Relaxed structures from a DFT study of an adatom of Au on free-standing monolayer GaTe

They can include metastable forms and reference structures, such as a clean host or a free molecule. Learned potentials proposed many of the starting structures, and made any amorphous part.

A slab (AuGa72Te72, charge +1), relaxed in HSE06:
145
Lattice="24.5458 0 0 -12.2729 21.2573 0 0 0 21" pbc="T T F"
Te 20.441 2.454 7.638
Te 6.05 20.042 7.638
Te 4.069 2.369 7.74
Te 8.151 2.37 7.709
Te 12.234 2.376 7.683
Te 16.318 2.388 7.656
Te -2.041 5.909 7.73
Te 2.034 5.894 7.749
Te 6.116 5.913 7.725
Te 10.198 5.922 7.701
Te 14.287 5.931 7.683
Te 18.388 5.944 7.686
Te -0.001 9.448 7.728
Te -4.093 9.456 7.71
Te 4.082 9.453 7.737
Te 8.165 9.461 7.725
Te 12.25 9.47 7.709
Te 16.351 9.47 7.693
Te -6.143 12.999 7.718
Te -2.047 12.991 7.718
Te 2.044 12.991 7.728
Te 6.14 13.006 7.749
Te 10.21 13.006 7.74
Te 14.313 13.006 7.713
Te -8.196 16.541 7.742
Te -4.101 16.535 7.718
Te -0.008 16.531 7.71
Te 4.09 16.527 7.73
Te -6.152 20.073 7.713
Te -2.071 20.077 7.693
Te 2.001 20.076 7.686
Te -0.001 2.315 7.811
Te 8.222 16.558 7.811
Te 12.248 16.56 7.833
Te -10.263 20.084 7.833
Te 10.251 20.063 7.832
Ga 20.383 0.042 8.695
Ga 12.231 0.017 8.939
Ga 16.307 0.027 8.892
Ga 14.268 3.572 8.927
Ga 18.357 3.578 8.892
Ga 16.328 7.114 8.939
Ga 4.111 0.014 8.997
Ga 8.166 0.007 8.958
Ga 2.046 3.547 9.026
Ga -2.043 3.556 8.977
Ga 6.12 3.555 8.982
Ga 10.194 3.561 8.951
Ga -4.1 7.098 8.956
Ga 0.003 7.097 8.993
Ga 4.082 7.091 8.992
Ga 8.161 7.098 8.974
Ga 12.24 7.106 8.951
Ga -2.048 10.633 8.975
Ga 2.039 10.632 8.989
Ga 6.127 10.634 8.992
Ga 10.209 10.637 8.982
Ga 14.304 10.639 8.958
Ga 18.4 10.634 8.96
Ga 12.271 14.147 8.997
Ga -4.093 14.173 8.971
Ga -0.005 14.172 8.975
Ga 4.082 14.164 8.993
Ga 8.178 14.169 9.026
Ga 16.359 14.172 8.983
Ga -10.211 17.705 9.048
Ga -6.139 17.718 8.983
Ga -2.055 17.72 8.96
Ga 2.03 17.716 8.956
Ga 6.126 17.706 8.977
Ga 10.229 17.718 9.148
Ga 12.27 21.254 9.148
Ga 19.936 0.3 11.082
Ga 16.209 0.092 11.349
Ga 18.251 3.631 11.349
Ga 4.174 0.012 11.442
Ga 8.191 0.008 11.411
Ga 12.226 0.021 11.391
Ga -2.009 3.563 11.43
Ga 6.125 3.558 11.435
Ga 10.192 3.563 11.404
Ga 14.239 3.589 11.382
Ga -4.099 7.097 11.408
Ga 0.004 7.097 11.446
Ga 4.084 7.092 11.445
Ga 8.163 7.097 11.426
Ga 12.237 7.106 11.404
Ga 16.322 7.115 11.391
Ga -2.047 10.631 11.428
Ga 2.039 10.632 11.442
Ga 6.127 10.631 11.445
Ga 10.209 10.631 11.435
Ga 14.316 10.617 11.411
Ga 18.405 10.626 11.413
Ga 12.304 14.094 11.442
Ga -8.172 14.157 11.437
Ga -4.086 14.169 11.423
Ga -0.003 14.172 11.427
Ga 4.083 14.162 11.446
Ga -6.119 17.713 11.437
Ga -2.045 17.72 11.413
Ga 2.031 17.716 11.407
Ga 6.138 17.673 11.43
Ga 2.051 3.546 11.48
Ga 8.182 14.166 11.48
Ga -10.18 17.687 11.495
Ga 10.291 17.67 11.613
Ga -12.203 21.225 11.614
Te 20.365 2.477 12.643
Te 5.992 20.097 12.643
Te 4.102 2.365 12.715
Te 8.173 2.367 12.672
Te 12.238 2.377 12.653
Te 16.288 2.406 12.652
Te -2.063 5.913 12.683
Te 2.039 5.915 12.713
Te 6.13 5.913 12.694
Te 10.212 5.914 12.67
Te 14.288 5.927 12.653
Te 18.37 5.933 12.65
Te -4.099 9.444 12.673
Te 8.172 9.449 12.694
Te 16.358 9.445 12.669
Te -0.01 9.455 12.697
Te 4.081 9.453 12.699
Te 12.265 9.453 12.672
Te 14.348 12.946 12.699
Te -6.124 12.977 12.679
Te -2.045 12.99 12.683
Te 2.035 12.996 12.697
Te 6.124 12.991 12.713
Te 10.231 12.98 12.715
Te 12.354 16.412 12.734
Te -8.133 16.505 12.719
Te -4.073 16.529 12.679
Te -0.001 16.542 12.673
Te 4.075 16.545 12.682
Te -10.082 20.067 12.734
Te -6.082 20.073 12.699
Te -2.046 20.083 12.669
Te 2.001 20.096 12.65
Te -0.018 2.38 12.757
Te 8.157 16.54 12.757
Te 10.793 19.75 13.237
Au 8.587 21.025 13.362

A slab (AuGa72Te72, charge +1), relaxed in HSE06:
145
Lattice="24.5458 0 0 -12.2729 21.2573 0 0 0 21" pbc="T T F"
Te 8.161 2.367 7.739
Te 12.244 2.368 7.717
Te 16.321 2.362 7.699
Te 20.467 2.427 7.737
Te 10.209 5.917 7.731
Te 14.298 5.92 7.717
Te 18.401 5.933 7.733
Te -4.083 9.445 7.748
Te 12.261 9.464 7.74
Te 16.36 9.464 7.724
Te -6.134 12.991 7.75
Te 14.32 13.002 7.744
Te 0 16.524 7.746
Te -6.139 20.069 7.745
Te -2.057 20.07 7.723
Te 2.018 20.066 7.724
Te 6.099 20.071 7.749
Te 4.077 2.367 7.781
Te -2.022 5.9 7.781
Te 2.046 5.886 7.789
Te 6.128 5.909 7.759
Te 0.011 9.448 7.761
Te 4.092 9.447 7.768
Te 8.175 9.458 7.754
Te -2.04 12.983 7.752
Te 2.056 12.993 7.761
Te 6.145 13.002 7.779
Te 10.217 13.005 7.77
Te -8.189 16.537 7.778
Te -4.094 16.528 7.751
Te 4.099 16.536 7.769
Te 8.212 16.555 7.837
Te 0.001 2.307 7.897
Te 12.258 16.564 7.863
Te -10.248 20.084 7.868
Te 10.239 20.087 7.935
Ga 20.398 0.063 8.899
Ga 18.361 3.558 8.913
Ga 4.129 0.011 9.034
Ga 8.182 0.003 8.987
Ga 12.246 0.007 8.972
Ga 16.308 0.012 8.967
Ga 6.132 3.551 9.016
Ga 10.204 3.556 8.982
Ga 14.277 3.561 8.964
Ga -4.083 7.09 9
Ga 0.023 7.102 9.032
Ga 4.095 7.087 9.027
Ga 8.174 7.095 9.004
Ga 12.252 7.099 8.983
Ga 16.334 7.108 8.971
Ga -6.137 10.627 8.994
Ga -2.038 10.626 9.01
Ga 2.053 10.634 9.02
Ga 6.137 10.63 9.021
Ga 10.219 10.635 9.011
Ga 14.313 10.635 8.99
Ga 12.278 14.148 9.024
Ga -8.178 14.165 9.014
Ga -4.085 14.166 9.004
Ga 0.002 14.165 9.008
Ga 4.093 14.169 9.026
Ga -6.13 17.714 9.016
Ga -2.047 17.714 8.993
Ga 2.034 17.711 8.999
Ga 6.131 17.709 9.03
Ga 2.062 3.545 9.078
Ga -2.032 3.566 9.062
Ga 8.183 14.166 9.053
Ga -10.201 17.707 9.084
Ga 10.224 17.707 9.16
Ga -12.246 21.237 9.217
Ga 19.975 0.224 11.318
Ga 8.212 0.003 11.439
Ga 12.237 0.01 11.424
Ga 16.234 0.019 11.421
Ga 10.201 3.559 11.435
Ga 14.243 3.571 11.419
Ga 18.176 3.614 11.359
Ga 12.249 7.099 11.436
Ga 16.322 7.113 11.422
Ga -6.134 10.62 11.446
Ga 14.323 10.613 11.443
Ga -2.041 17.712 11.446
Ga 4.21 0.01 11.478
Ga 2.071 3.546 11.532
Ga -2.001 3.603 11.514
Ga 6.141 3.556 11.47
Ga -4.083 7.09 11.451
Ga 0.037 7.118 11.483
Ga 4.1 7.089 11.481
Ga 8.178 7.095 11.457
Ga -2.038 10.623 11.464
Ga 2.057 10.64 11.473
Ga 6.136 10.626 11.474
Ga 10.219 10.628 11.464
Ga -8.163 14.148 11.467
Ga 12.307 14.093 11.47
Ga -4.079 14.161 11.456
Ga 0.002 14.163 11.461
Ga 4.093 14.168 11.478
Ga 8.18 14.158 11.508
Ga -10.166 17.688 11.533
Ga -6.109 17.708 11.47
Ga 2.027 17.707 11.452
Ga 6.122 17.695 11.481
Ga 10.256 17.623 11.617
Ga -12.137 21.174 11.679
Te 8.186 2.361 12.704
Te 12.24 2.367 12.687
Te 16.275 2.368 12.7
Te 6.148 5.912 12.727
Te 10.223 5.909 12.702
Te 14.297 5.915 12.686
Te 18.371 5.915 12.673
Te -2.022 5.961 12.74
Te -4.095 9.439 12.711
Te 8.183 9.447 12.723
Te 12.273 9.447 12.702
Te 16.365 9.44 12.704
Te 0.012 9.47 12.734
Te 4.093 9.451 12.731
Te 14.352 12.945 12.728
Te -6.117 12.97 12.712
Te -2.041 12.982 12.717
Te 2.047 12.999 12.729
Te 6.128 12.983 12.743
Te 10.236 12.978 12.742
Te -4.068 16.521 12.712
Te -0.004 16.529 12.71
Te 4.073 16.542 12.729
Te -6.052 20.068 12.733
Te -2.035 20.076 12.702
Te 1.986 20.077 12.704
Te 5.995 20.092 12.738
Te 0.001 2.363 12.799
Te 4.126 2.36 12.757
Te 20.35 2.676 12.819
Te 2.058 5.919 12.757
Te 12.349 16.418 12.759
Te -8.124 16.494 12.75
Te 8.14 16.521 12.796
Te -10.012 20.054 12.797
Au 21.496 0.378 13.301
Te 10.828 19.671 13.274

A slab (AuGa72Te72, net moment 1 μB), relaxed in HSE06:
145
Lattice="24.5458 0 0 -12.2729 21.2573 0 0 0 21" pbc="T T F"
Te 6.052 20.045 7.748
Te 10.322 20.046 7.749
Te 2.041 12.991 7.846
Te 14.334 12.992 7.845
Te 4.086 2.382 7.88
Te 8.187 2.377 7.87
Te 12.289 2.382 7.879
Te 2.045 5.907 7.886
Te 6.14 5.915 7.868
Te 10.235 5.915 7.867
Te 14.33 5.907 7.885
Te -4.085 9.442 7.892
Te 4.092 9.45 7.862
Te -0.003 9.452 7.865
Te 8.187 9.451 7.856
Te 12.282 9.45 7.862
Te 16.378 9.452 7.864
Te -6.128 12.996 7.864
Te -2.043 12.996 7.865
Te 6.141 12.991 7.851
Te 10.233 12.992 7.85
Te -8.17 16.545 7.854
Te -4.086 16.546 7.858
Te -0.001 16.544 7.854
Te 4.083 16.526 7.869
Te 8.187 16.536 7.872
Te 12.291 16.527 7.87
Te -10.212 20.1 7.883
Te -6.128 20.092 7.857
Te -2.044 20.091 7.857
Te 2.041 20.099 7.882
Te -0.027 2.393 7.954
Te 16.402 2.393 7.953
Te 20.46 2.388 8.006
Te -2.05 5.885 7.962
Te 18.425 5.886 7.961
Ga 8.186 21.16 8.916
Ga 0.003 0.002 9.137
Ga 4.114 0.018 9.125
Ga 8.188 0.012 9.115
Ga 12.261 0.018 9.124
Ga 16.372 0.001 9.135
Ga 6.141 3.557 9.125
Ga 10.235 3.557 9.124
Ga 0.016 7.106 9.145
Ga 4.095 7.093 9.124
Ga 8.188 7.094 9.117
Ga 12.28 7.093 9.124
Ga 16.359 7.106 9.144
Ga -6.131 10.638 9.127
Ga -2.04 10.638 9.128
Ga 2.045 10.635 9.109
Ga 6.141 10.631 9.108
Ga 10.233 10.631 9.107
Ga 14.329 10.635 9.107
Ga -8.176 14.181 9.107
Ga -4.085 14.184 9.113
Ga 0.005 14.181 9.108
Ga 4.087 14.159 9.102
Ga 8.187 14.163 9.109
Ga 12.287 14.159 9.102
Ga -10.212 17.723 9.111
Ga -6.129 17.729 9.111
Ga -2.042 17.729 9.111
Ga 2.041 17.723 9.111
Ga 6.142 17.736 9.096
Ga 10.232 17.737 9.096
Ga 2.054 3.558 9.162
Ga 14.321 3.558 9.16
Ga -4.086 7.104 9.19
Ga -2.039 3.555 9.286
Ga 18.413 3.555 9.285
Ga 8.187 19.756 10.99
Ga 0.021 0.011 11.594
Ga 4.125 0.018 11.574
Ga 8.187 0.012 11.568
Ga 12.251 0.018 11.574
Ga 16.354 0.01 11.592
Ga 2.05 3.559 11.614
Ga 6.143 3.558 11.577
Ga 10.233 3.558 11.577
Ga 14.325 3.559 11.613
Ga -4.085 7.128 11.64
Ga 0.033 7.146 11.592
Ga 4.099 7.095 11.577
Ga 8.188 7.096 11.569
Ga 12.276 7.095 11.576
Ga 16.342 7.146 11.591
Ga 6.142 10.631 11.56
Ga 10.233 10.631 11.56
Ga -6.135 10.653 11.58
Ga -2.036 10.653 11.581
Ga 2.053 10.65 11.561
Ga 14.321 10.65 11.56
Ga 8.187 14.148 11.561
Ga -8.177 14.187 11.56
Ga -4.086 14.191 11.564
Ga 0.006 14.187 11.561
Ga 4.083 14.154 11.551
Ga 12.292 14.155 11.55
Ga -10.206 17.724 11.562
Ga -6.127 17.73 11.564
Ga -2.044 17.73 11.564
Ga 2.034 17.723 11.562
Ga 6.136 17.685 11.569
Ga 10.236 17.688 11.569
Ga -2.06 3.602 11.744
Ga 18.435 3.602 11.743
Te 4.109 2.373 12.841
Te 8.188 2.373 12.823
Te 12.266 2.373 12.841
Te 2.06 5.931 12.849
Te 6.147 5.92 12.828
Te 10.229 5.92 12.827
Te 14.316 5.93 12.848
Te 0.023 9.5 12.84
Te 4.096 9.463 12.816
Te 8.188 9.458 12.817
Te 12.279 9.463 12.815
Te 16.352 9.5 12.839
Te -6.133 13.019 12.819
Te -2.039 13.019 12.82
Te 2.046 13 12.819
Te 6.135 12.99 12.813
Te 10.24 12.991 12.813
Te 14.328 13.001 12.818
Te -8.168 16.544 12.817
Te -4.086 16.55 12.817
Te -0.004 16.544 12.818
Te 4.065 16.503 12.801
Te 8.187 16.51 12.823
Te 12.308 16.504 12.799
Te -10.184 20.086 12.814
Te -6.118 20.086 12.828
Te -2.053 20.086 12.827
Te 2.014 20.086 12.813
Au 20.462 0.241 12.866
Te 0.02 2.358 12.88
Te 16.355 2.357 12.878
Te -1.989 6.019 12.883
Te 18.364 6.018 12.881
Te -4.086 9.504 12.854
Te 5.946 19.972 12.982
Te 10.43 19.973 12.985
Te 20.46 2.813 13.252

A slab (AuGa72Te72, net moment 1 μB), relaxed in HSE06:
145
Lattice="24.5458 0 0 -12.2729 21.2573 0 0 0 21" pbc="T T F"
Te 20.466 2.463 7.751
Te 16.363 9.464 7.849
Te 6.06 20.024 7.751
Te -2.056 20.076 7.849
Te 4.084 2.363 7.888
Te 8.175 2.365 7.867
Te 12.266 2.369 7.855
Te 16.358 2.37 7.874
Te -2.028 5.91 7.886
Te 2.05 5.893 7.882
Te 6.137 5.905 7.871
Te 10.224 5.911 7.861
Te 14.313 5.913 7.855
Te 18.403 5.927 7.874
Te 4.097 9.447 7.871
Te -4.085 9.455 7.858
Te 0.007 9.45 7.859
Te 8.185 9.452 7.869
Te 12.271 9.457 7.865
Te -6.136 12.998 7.868
Te -2.042 12.992 7.861
Te 2.05 12.988 7.858
Te 6.152 12.997 7.878
Te 10.227 13.001 7.884
Te 14.321 13.003 7.866
Te -8.192 16.543 7.893
Te -4.094 16.536 7.868
Te -0.001 16.531 7.856
Te 4.098 16.522 7.881
Te -6.143 20.075 7.868
Te 2.027 20.078 7.873
Te 0.004 2.327 7.954
Te 8.218 16.554 7.95
Te 12.256 16.559 7.959
Te -10.253 20.085 7.961
Te 10.247 20.07 7.999
Ga 20.37 0.055 8.917
Ga 4.108 0.007 9.147
Ga 8.179 0 9.113
Ga 12.251 0.007 9.106
Ga 16.377 -0.001 9.099
Ga 6.135 3.546 9.128
Ga 10.223 3.549 9.113
Ga 18.421 3.539 9.1
Ga 22.494 3.547 9.138
Ga 14.304 3.555 9.113
Ga -4.086 7.098 9.116
Ga 0.018 7.099 9.127
Ga 4.095 7.085 9.127
Ga 8.182 7.09 9.12
Ga 12.269 7.093 9.112
Ga 16.351 7.108 9.107
Ga -6.134 10.632 9.111
Ga -2.038 10.631 9.114
Ga 2.049 10.63 9.116
Ga 6.142 10.631 9.124
Ga 10.227 10.634 9.125
Ga 14.32 10.638 9.111
Ga -8.18 14.174 9.13
Ga -4.086 14.173 9.116
Ga 0.005 14.17 9.112
Ga 4.092 14.156 9.122
Ga 12.279 14.161 9.143
Ga -6.135 17.718 9.131
Ga -2.044 17.717 9.11
Ga 2.041 17.71 9.112
Ga 6.132 17.723 9.134
Ga 2.053 3.545 9.163
Ga 8.187 14.17 9.158
Ga -10.218 17.713 9.189
Ga 0.005 0.002 9.283
Ga 10.231 17.716 9.28
Ga 19.15 0.76 10.989
Ga 4.15 0.001 11.594
Ga 8.195 -0.001 11.565
Ga 12.244 0.005 11.554
Ga 16.331 0.019 11.571
Ga 2.052 3.542 11.616
Ga 6.138 3.548 11.581
Ga 10.222 3.55 11.565
Ga -2.037 3.558 11.595
Ga 14.291 3.563 11.565
Ga 18.378 3.569 11.572
Ga -4.082 7.103 11.566
Ga 0.023 7.108 11.577
Ga 4.097 7.086 11.579
Ga 8.183 7.089 11.572
Ga 12.268 7.093 11.564
Ga 16.349 7.115 11.555
Ga -6.13 10.628 11.565
Ga -2.036 10.631 11.567
Ga 2.049 10.63 11.569
Ga 6.142 10.629 11.577
Ga 10.227 10.63 11.578
Ga 14.329 10.624 11.563
Ga 4.087 14.147 11.572
Ga 12.304 14.125 11.591
Ga -8.169 14.163 11.583
Ga -4.08 14.17 11.568
Ga 0.005 14.168 11.565
Ga 8.19 14.173 11.611
Ga -10.196 17.701 11.64
Ga -6.12 17.713 11.584
Ga -2.038 17.715 11.564
Ga 2.038 17.703 11.562
Ga 6.13 17.704 11.592
Ga 10.283 17.709 11.739
Ga -12.237 21.218 11.741
Te 8.188 2.361 12.82
Te 12.262 2.364 12.818
Te 16.335 2.382 12.827
Te -2.025 5.939 12.816
Te 2.054 5.917 12.844
Te 6.144 5.91 12.831
Te 10.229 5.908 12.821
Te 14.315 5.919 12.818
Te 18.391 5.954 12.805
Te 8.185 9.446 12.829
Te 12.279 9.45 12.818
Te -4.084 9.457 12.821
Te 0.009 9.463 12.83
Te 4.094 9.451 12.824
Te 16.368 9.456 12.823
Te -6.119 12.983 12.823
Te -2.037 12.99 12.819
Te 2.042 12.983 12.827
Te 6.134 12.983 12.839
Te 10.238 12.98 12.847
Te 14.347 12.958 12.84
Te -4.072 16.528 12.823
Te -0.001 16.528 12.819
Te 4.074 16.504 12.812
Te -6.09 20.073 12.843
Te -2.045 20.075 12.823
Te 1.998 20.072 12.801
Te -0.004 2.383 12.879
Te 4.11 2.364 12.852
Te 12.339 16.44 12.88
Te -8.14 16.513 12.856
Te 8.164 16.532 12.875
Te -10.111 20.071 12.882
Au 8.383 21.14 12.863
Te 20.455 2.589 12.983
Te 5.941 19.965 12.982
Te 10.612 19.858 13.249

A slab (AuGa72Te72, charge -1), relaxed in HSE06:
145
Lattice="24.5458 0 0 -12.2729 21.2573 0 0 0 21" pbc="T T F"
Te 10.365 19.996 7.768
Te 20.437 2.395 7.929
Te 6.097 20.074 7.926
Te -0.018 2.332 8.029
Te 4.082 2.364 7.968
Te 8.174 2.367 7.974
Te 12.264 2.363 7.992
Te 16.349 2.369 8.049
Te -2.056 5.895 8.009
Te 2.032 5.897 7.981
Te 6.127 5.91 7.976
Te 10.22 5.909 7.98
Te 14.313 5.911 7.992
Te 18.402 5.892 8
Te -4.089 9.435 7.99
Te -0.003 9.445 7.979
Te 16.364 9.441 7.978
Te 4.085 9.452 7.983
Te 8.173 9.454 7.977
Te 12.264 9.453 7.975
Te -6.128 12.982 7.973
Te -2.041 12.988 7.974
Te 2.047 12.995 7.979
Te 6.136 13.006 7.982
Te 10.221 12.998 7.97
Te 14.33 12.981 7.954
Te -8.166 16.524 7.967
Te -4.08 16.53 7.973
Te 0.011 16.538 7.99
Te 4.094 16.547 8.012
Te 12.287 16.515 7.995
Te 8.199 16.564 8.031
Te -10.205 20.073 7.994
Te -6.123 20.071 7.953
Te -2.04 20.079 7.977
Te 2.052 20.088 8
Ga 8.306 21.183 8.996
Ga 4.116 0 9.218
Ga 8.183 -0.002 9.216
Ga 2.034 3.532 9.238
Ga 6.123 3.543 9.222
Ga 10.218 3.545 9.231
Ga -0.01 7.083 9.239
Ga 4.076 7.084 9.228
Ga 8.173 7.091 9.226
Ga 12.267 7.093 9.231
Ga 16.373 7.08 9.241
Ga -2.047 10.627 9.23
Ga 2.037 10.634 9.23
Ga 6.131 10.643 9.229
Ga 10.22 10.641 9.224
Ga 14.32 10.629 9.217
Ga 18.41 10.62 9.228
Ga 12.286 14.149 9.219
Ga -8.177 14.164 9.217
Ga -4.085 14.168 9.223
Ga 0.001 14.173 9.23
Ga 4.088 14.181 9.241
Ga 8.185 14.187 9.24
Ga -10.209 17.703 9.229
Ga -6.127 17.714 9.217
Ga -2.038 17.718 9.228
Ga 0.009 21.252 9.241
Ga 16.406 0.024 9.323
Ga 18.407 3.493 9.324
Ga 22.464 3.518 9.26
Ga 14.295 3.556 9.259
Ga 20.432 7.071 9.253
Ga 2.046 17.741 9.254
Ga 6.14 17.76 9.261
Ga 10.266 17.768 9.252
Ga 12.246 21.197 9.251
Ga 18.938 0.879 11
Au 8.856 20.868 11.365
Ga 8.172 -0.001 11.667
Ga 2.017 3.527 11.688
Ga 6.116 3.545 11.675
Ga 10.209 3.548 11.683
Ga 22.404 3.503 11.715
Ga 14.286 3.562 11.708
Ga -0.016 7.085 11.69
Ga 4.073 7.083 11.681
Ga 8.169 7.093 11.678
Ga 12.26 7.1 11.683
Ga 16.352 7.117 11.694
Ga 20.445 7.091 11.709
Ga -6.137 10.628 11.681
Ga -2.044 10.634 11.681
Ga 2.037 10.634 11.682
Ga 6.13 10.646 11.682
Ga 10.216 10.646 11.676
Ga 14.314 10.638 11.668
Ga 12.296 14.14 11.666
Ga -8.176 14.164 11.671
Ga -4.086 14.169 11.675
Ga -0.003 14.168 11.682
Ga 4.084 14.186 11.692
Ga 8.181 14.204 11.69
Ga -10.206 17.702 11.68
Ga -6.128 17.713 11.67
Ga -2.045 17.715 11.681
Ga 2.035 17.721 11.71
Ga 6.124 17.821 11.716
Ga 10.286 17.774 11.726
Ga 12.25 21.177 11.725
Ga -8.143 21.254 11.664
Ga -0.033 21.252 11.694
Ga 18.402 3.651 11.786
Ga 3.994 21.21 11.785
Te -0.03 2.332 12.904
Te 4.082 2.356 12.927
Te 8.161 2.363 12.922
Te 12.237 2.365 12.944
Te -2.046 5.904 12.935
Te 2.035 5.899 12.934
Te 6.126 5.908 12.926
Te 10.212 5.914 12.93
Te 14.298 5.934 12.945
Te -4.086 9.467 12.937
Te -0.001 9.452 12.936
Te 4.086 9.451 12.926
Te 8.174 9.455 12.927
Te 12.262 9.466 12.923
Te 16.346 9.477 12.934
Te -6.131 12.991 12.925
Te -2.046 12.991 12.934
Te 2.041 12.99 12.937
Te 6.136 13.003 12.936
Te 10.229 13.001 12.929
Te 14.332 12.978 12.931
Te -8.158 16.52 12.925
Te -4.089 16.529 12.925
Te -0.014 16.52 12.938
Te 4.092 16.536 12.935
Te 12.316 16.472 12.911
Te 8.192 16.575 12.905
Te -10.153 20.07 12.91
Te -6.119 20.071 12.93
Te -2.081 20.077 12.934
Te 16.318 2.388 12.953
Te 20.396 2.424 13.027
Te 18.374 6.025 13.017
Te 1.924 20.047 13.017
Te 6.054 20.1 13.028
Te 10.476 19.933 13.232

A slab (AuGa72Te72, charge -1), relaxed in HSE06:
145
Lattice="24.5458 0 0 -12.2729 21.2573 0 0 0 21" pbc="T T F"
Te 4.08 2.377 7.022
Te 8.175 2.36 7.034
Te 12.272 2.362 7.025
Te 16.37 2.36 7.033
Te 20.465 2.378 7.02
Te 6.133 5.906 7.035
Te 10.226 5.908 7.027
Te 14.319 5.908 7.026
Te 18.411 5.907 7.034
Te -4.09 9.45 7.043
Te -0.001 9.445 7.047
Te 4.089 9.449 7.043
Te 8.181 9.454 7.036
Te 12.272 9.458 7.037
Te 16.363 9.454 7.036
Te -2.048 12.992 7.047
Te 2.047 12.992 7.047
Te 10.215 12.997 7.033
Te 14.33 12.997 7.033
Te -0.001 16.533 7.042
Te -6.131 20.062 7.022
Te -2.048 20.075 7.032
Te 2.046 20.075 7.032
Te 6.129 20.061 7.02
Te -0.001 2.317 7.132
Te -2.04 5.892 7.055
Te 2.039 5.892 7.055
Te -6.146 13.003 7.056
Te 6.145 13.003 7.056
Te -4.105 16.536 7.055
Te 4.104 16.535 7.054
Te -8.219 16.556 7.127
Te 8.219 16.556 7.127
Te -10.244 20.07 7.149
Te 10.243 20.07 7.148
Te 12.272 16.556 7.155
Ga 4.124 0.021 8.324
Ga 12.272 -0.002 8.28
Ga 20.419 0.022 8.322
Ga 2.054 3.532 8.326
Ga 6.122 3.539 8.283
Ga 10.224 3.542 8.276
Ga 14.32 3.542 8.275
Ga 18.423 3.539 8.282
Ga 22.491 3.532 8.326
Ga -4.089 7.082 8.291
Ga -0.001 7.081 8.304
Ga 4.088 7.082 8.291
Ga 8.179 7.089 8.282
Ga 12.272 7.09 8.277
Ga 16.366 7.089 8.282
Ga -6.14 10.634 8.292
Ga -2.046 10.629 8.295
Ga 2.044 10.629 8.295
Ga 6.138 10.634 8.292
Ga 10.225 10.644 8.288
Ga 14.32 10.644 8.288
Ga 12.272 14.144 8.333
Ga -4.095 14.175 8.304
Ga -0.001 14.172 8.295
Ga 4.094 14.175 8.303
Ga 8.194 14.172 8.327
Ga 16.351 14.172 8.327
Ga -6.142 17.728 8.324
Ga -2.051 17.716 8.29
Ga 2.05 17.716 8.29
Ga 6.14 17.729 8.323
Ga -4.102 21.249 8.283
Ga 4.102 21.249 8.281
Ga 10.244 17.732 8.442
Ga 14.301 17.731 8.442
Ga 12.272 21.232 8.446
Ga 6.121 3.534 10.736
Ga 10.225 3.543 10.728
Ga 14.32 3.543 10.727
Ga 18.424 3.534 10.736
Ga -4.092 7.083 10.744
Ga 4.09 7.083 10.744
Ga 8.178 7.089 10.734
Ga 12.272 7.089 10.73
Ga 16.367 7.088 10.734
Ga -6.138 10.63 10.745
Ga -2.046 10.629 10.748
Ga 2.045 10.629 10.748
Ga 6.137 10.63 10.745
Ga 10.227 10.645 10.741
Ga 14.318 10.645 10.741
Ga 0 14.173 10.747
Ga -2.047 17.718 10.743
Ga 2.047 17.718 10.743
Ga -4.105 21.25 10.736
Ga 4.105 21.25 10.734
Ga 0 21.254 10.732
Ga 2.058 3.533 10.78
Ga 22.486 3.533 10.779
Ga -0.001 7.081 10.757
Ga -4.094 14.175 10.757
Ga 4.093 14.175 10.756
Ga 8.193 14.167 10.781
Ga 12.273 14.229 10.788
Ga 16.352 14.167 10.78
Ga -6.136 17.732 10.778
Ga 6.136 17.733 10.777
Ga -8.238 21.225 10.78
Ga 8.238 21.224 10.778
Ga 10.252 17.731 10.909
Ga 14.293 17.731 10.909
Ga 12.272 21.221 10.916
Te -0.001 2.392 12.048
Te 4.109 2.366 12.017
Te 8.183 2.363 11.975
Te 12.273 2.364 11.977
Te 16.362 2.363 11.974
Te 20.436 2.365 12.016
Te -2.052 5.912 12.007
Te 2.051 5.912 12.007
Te 6.14 5.903 11.984
Te 10.228 5.905 11.979
Te 14.317 5.904 11.978
Te 18.404 5.903 11.984
Te -4.093 9.447 11.993
Te 4.092 9.447 11.993
Te 8.184 9.446 11.987
Te 12.272 9.447 11.98
Te 16.36 9.445 11.987
Te 0 9.45 12
Te -6.131 12.982 12.008
Te -2.043 12.99 11.999
Te 2.042 12.99 11.999
Te 6.13 12.982 12.008
Te 10.229 12.974 12.021
Te 14.316 12.974 12.021
Te -8.152 16.519 12.048
Te -4.08 16.536 12.006
Te 0 16.537 11.992
Te 4.08 16.536 12.006
Te 8.152 16.52 12.048
Te -6.123 20.091 12.016
Te -2.045 20.082 11.984
Te 2.045 20.083 11.983
Te 6.122 20.091 12.014
Te 12.273 16.531 12.196
Te -10.225 20.075 12.204
Te 10.224 20.075 12.205
Au 12.271 18.907 13.98
